Relaxed point defects in BaK3W2Ta2O12 (Pn-3m)

Each is one defect in a periodic cell, named by the atoms that it adds and removes. Nearby atoms may have rearranged, and its site needn't be the most stable one. Unless it was free, the lattice is the bulk crystal's, which may come from another functional.

One O vacancy (Ba4K12O47Ta8W8, net moment 1.7 μB), relaxed in r2SCAN:
79
Lattice="7.9733 7.9733 0 7.9733 0 7.9733 -15.9465 -15.9465 -15.9465" pbc="T T T"
O -11.985 -13.946 -13.983
O -9.975 -11.94 -13.966
W -9.966 -9.966 -13.974
W -5.981 -5.981 -13.905
O -9.964 -13.945 -11.955
Ba -11.953 -11.953 -11.981
O -9.975 -9.975 -12.001
K -7.981 -7.981 -11.979
O -5.978 -5.978 -11.968
W -9.978 -13.952 -9.984
O -9.975 -11.98 -9.996
Ta -9.966 -9.966 -9.989
O -7.952 -9.961 -9.98
W -5.98 -9.961 -9.984
O -5.987 -8.001 -9.978
Ta -5.982 -5.982 -9.977
O -3.961 -5.973 -9.995
O -7.966 -13.957 -9.948
K -7.991 -11.944 -7.994
O -5.987 -9.959 -8.018
Ba -7.983 -7.983 -7.996
K -3.98 -7.982 -7.996
O -5.984 -5.984 -7.987
O -1.988 -5.986 -8.017
K -3.978 -3.978 -7.995
O -1.986 -1.986 -7.975
O -5.972 -11.985 -6.01
Ta -5.98 -9.96 -6.001
O -3.966 -9.975 -5.993
O -5.987 -7.956 -6.02
O -1.984 -7.992 -6.008
W -5.979 -5.979 -6.047
O -4.004 -5.973 -5.999
Ta -2 -5.98 -6.001
O 0.024 -5.984 -6.029
O -2.002 -3.967 -5.992
W -1.993 -1.993 -6.002
O -0.02 -1.985 -6.009
K -3.97 -7.988 -4.018
O -2.01 -5.973 -3.982
Ba -3.969 -3.969 -4.017
K -0.006 -3.979 -4.006
O -2.001 -2.001 -4.027
O 2.001 -1.991 -3.982
K -0.018 -0.018 -4.018
O 1.992 1.992 -4.041
Ta 1.989 1.989 -2.152
O -1.988 -7.952 -2.006
W -1.987 -5.98 -2.011
O -0.028 -5.987 -2.004
O -2.004 -4.007 -2.022
O 2 -3.961 -2.022
Ta -1.992 -1.992 -2.014
O 0.022 -1.982 -2.006
W 1.994 -2.005 -2.01
O 3.966 -2.001 -2.023
O 1.989 0.007 -1.975
O 3.978 2.002 -2.001
K -0.009 -3.98 -0.022
O 1.987 -1.988 -0.044
Ba -0.01 -0.01 -0.018
K 4.002 -0.018 -0.02
O 5.987 1.986 -0.044
K 4.005 4.005 -0.021
O 5.99 5.99 -0.001
O 1.989 0.024 1.944
O 2.001 -4.004 1.974
Ta 1.993 -2 1.972
O 4.007 -2.002 1.981
O 5.988 -0.02 1.965
Ta 5.986 1.994 1.972
O 7.99 1.986 1.953
O 7.954 5.989 1.965
K 3.994 -0.006 3.967
K 7.959 4.004 3.955
O 9.974 5.963 3.991
O 5.991 0.022 5.967
O 9.975 3.978 5.973
O 11.94 5.969 5.951
